Relaxed structures: P42/mnm RuO2(100) on P6/mmm HfB2(10-11)

2 cells of RuO2(100) on 2 of HfB2(10-11), with [001] along [1-210]; the film is strained by +0.7% and −1.3% in the plane and +0.1% along its normal. The learned potential PET-MAD placed the film on the substrate, for up to three pairs of terminations. DFT then relaxed up to 6 Å on each side of the interface, with the rest of the substrate held and the rest of the film rigid, and the same atoms of each slab alone.

The interface (24 B, 12 Hf, 24 O and 12 Ru atoms), relaxed in r2SCAN+rVV10:
72
Lattice="3.1328 0 0 0 8.8179 0 0 0 38.4" pbc="T T F"
B 0.002 2.275 6.7
B 1.568 6.684 6.7
Hf 1.567 0.425 6.958
Hf 0.001 4.834 6.958
B 1.568 2.902 7.181
B 0.002 7.311 7.181
B 1.566 4.045 8.71
B 0 8.454 8.71
Hf 3.132 2.128 9.097
Hf 1.566 6.537 9.097
B 1.566 0.213 9.396
B 3.132 4.622 9.396
B 1.567 1.327 10.846
B 0 5.736 10.846
Hf 1.566 3.816 11.197
Hf 0 8.225 11.197
B 0 1.883 11.546
B 1.566 6.292 11.546
B 0 2.996 12.972
B 1.566 7.405 12.972
Hf 1.566 1.063 13.346
Hf 0.001 5.472 13.346
B 1.566 3.559 13.684
B 0 7.968 13.684
B 3.132 0.259 15.137
B 1.568 4.668 15.137
Hf 3.124 2.754 15.451
Hf 1.576 7.163 15.451
B 1.567 0.782 15.868
B 0 5.191 15.868
B 1.548 1.948 17.195
B 0.019 6.357 17.195
Hf 0.006 0.123 17.849
B 3.129 2.499 17.759
Hf 1.563 4.532 17.849
B 1.571 6.908 17.758
O 0.089 3.365 18.893
O 1.478 7.772 18.894
Ru 1.815 1.979 19.528
Ru 2.887 6.388 19.528
O 0.271 0.764 19.973
O 1.298 5.173 19.974
O 2.296 2.927 21.177
O 2.407 7.336 21.177
Ru 0.828 3.96 21.849
Ru 0.743 8.369 21.849
O 2.313 0.485 22.642
O 2.39 4.895 22.64
O 0.772 2.684 23.248
O 0.798 7.092 23.248
Ru 2.346 1.817 24.072
Ru 2.357 6.226 24.072
O 0.785 0.987 24.983
O 0.785 5.396 24.983
O 2.351 3.197 25.388
O 2.351 7.606 25.388
Ru 0.785 3.989 26.307
Ru 0.785 8.398 26.307
O 2.352 0.41 27.187
O 2.352 4.819 27.187
O 0.786 2.616 27.673
O 0.786 7.025 27.673
Ru 2.353 1.771 28.557
Ru 2.353 6.179 28.557
O 0.786 0.927 29.435
O 0.786 5.336 29.435
O 2.352 3.102 29.958
O 2.352 7.511 29.958
Ru 0.785 4.058 30.813
Ru 0.785 8.467 30.813
O 2.349 0.216 31.732
O 2.349 4.625 31.732

The strained slab of P42/mnm RuO2(100) alone (24 O and 12 Ru atoms), relaxed in r2SCAN+rVV10:
36
Lattice="3.1328 0 0 0 8.8179 0 0 0 26.88" pbc="T T F"
O 0.793 2.319 6.883
O 0.793 6.728 6.883
Ru 2.359 1.792 7.82
Ru 2.359 6.2 7.82
O 0.793 0.827 8.681
O 0.793 5.236 8.681
O 2.359 3.068 9.211
O 2.359 7.477 9.211
Ru 0.793 3.917 10.076
Ru 0.793 8.326 10.076
O 2.36 0.369 10.954
O 2.36 4.778 10.954
O 0.793 2.573 11.446
O 0.793 6.982 11.446
Ru 2.36 1.737 12.329
Ru 2.36 6.146 12.329
O 0.793 0.913 13.234
O 0.793 5.322 13.234
O 2.359 3.123 13.639
O 2.359 7.532 13.639
Ru 0.792 3.915 14.558
Ru 0.792 8.324 14.558
O 2.359 0.336 15.437
O 2.359 4.745 15.437
O 0.794 2.542 15.923
O 0.794 6.951 15.923
Ru 2.361 1.697 16.808
Ru 2.361 6.106 16.808
O 0.794 0.853 17.686
O 0.794 5.262 17.686
O 2.36 3.028 18.209
O 2.36 7.437 18.209
Ru 0.793 3.985 19.064
Ru 0.793 8.393 19.064
O 2.357 0.142 19.982
O 2.357 4.551 19.982
